Relaxed crystal structures

MgCuGe (P4/nmm), relaxed in PBE:
{"group": "P4/nmm", "origin": 2, "cell": {"a": 3.998, "c": 6.325}, "sites": [["Cu", "2a", 0.75, 0.25, 0], ["Mg", "2c", 0.25, 0.25, 0.322], ["Ge", "2c", 0.25, 0.25, 0.7552]]}

BaMgAs (P4/nmm), relaxed in PBE:
{"group": "P4/nmm", "origin": 2, "cell": {"a": 4.37, "c": 10.383}, "sites": [["Mg", "2a", 0.75, 0.25, 0], ["Ba", "2c", 0.25, 0.25, 0.3101], ["As", "2c", 0.25, 0.25, 0.8444]]}

KAlSi (P4/nmm), relaxed in PBE:
{"group": "P4/nmm", "origin": 2, "cell": {"a": 4.274, "c": 8.362}, "sites": [["Al", "2a", 0.75, 0.25, 0], ["K", "2c", 0.25, 0.25, 0.3453], ["Si", "2c", 0.25, 0.25, 0.8225]]}

CsAlSi (P4/nmm), relaxed in PBE:
{"group": "P4/nmm", "origin": 2, "cell": {"a": 4.297, "c": 12.104}, "sites": [["Al", "2a", 0.75, 0.25, 0], ["Cs", "2c", 0.25, 0.25, 0.2746], ["Si", "2c", 0.25, 0.25, 0.8795]]}

RbAlSi (P4/nmm), relaxed in PBE:
{"group": "P4/nmm", "origin": 2, "cell": {"a": 4.315, "c": 9.209}, "sites": [["Al", "2a", 0.75, 0.25, 0], ["Rb", "2c", 0.25, 0.25, 0.3307], ["Si", "2c", 0.25, 0.25, 0.8415]]}

CsIrSi (P4/nmm), relaxed in PBE:
{"group": "P4/nmm", "origin": 2, "cell": {"a": 4.143, "c": 12.522}, "sites": [["Ir", "2a", 0.75, 0.25, 0], ["Cs", "2c", 0.25, 0.25, 0.2677], ["Si", "2c", 0.25, 0.25, 0.9046]]}

CsIrGe (P4/nmm), relaxed in PBE:
{"group": "P4/nmm", "origin": 2, "cell": {"a": 4.201, "c": 12.677}, "sites": [["Ir", "2a", 0.75, 0.25, 0], ["Cs", "2c", 0.25, 0.25, 0.264], ["Ge", "2c", 0.25, 0.25, 0.8958]]}

CsPtSi (P4/nmm), relaxed in PBE:
{"group": "P4/nmm", "origin": 2, "cell": {"a": 4.275, "c": 12.42}, "sites": [["Pt", "2a", 0.75, 0.25, 0], ["Cs", "2c", 0.25, 0.25, 0.2664], ["Si", "2c", 0.25, 0.25, 0.9049]]}

CsRuGe (P4/nmm), relaxed in PBE:
{"group": "P4/nmm", "origin": 2, "cell": {"a": 4.425, "c": 12.047}, "sites": [["Ru", "2a", 0.75, 0.25, 0], ["Cs", "2c", 0.25, 0.25, 0.2594], ["Ge", "2c", 0.25, 0.25, 0.9165]]}

CsIrSn (P4/nmm), relaxed in PBE:
{"group": "P4/nmm", "origin": 2, "cell": {"a": 4.409, "c": 12.843}, "sites": [["Ir", "2a", 0.75, 0.25, 0], ["Cs", "2c", 0.25, 0.25, 0.2733], ["Sn", "2c", 0.25, 0.25, 0.8858]]}

CsRhGe (P4/nmm), relaxed in PBE:
{"group": "P4/nmm", "origin": 2, "cell": {"a": 4.235, "c": 12.411}, "sites": [["Rh", "2a", 0.75, 0.25, 0], ["Cs", "2c", 0.25, 0.25, 0.2691], ["Ge", "2c", 0.25, 0.25, 0.8993]]}
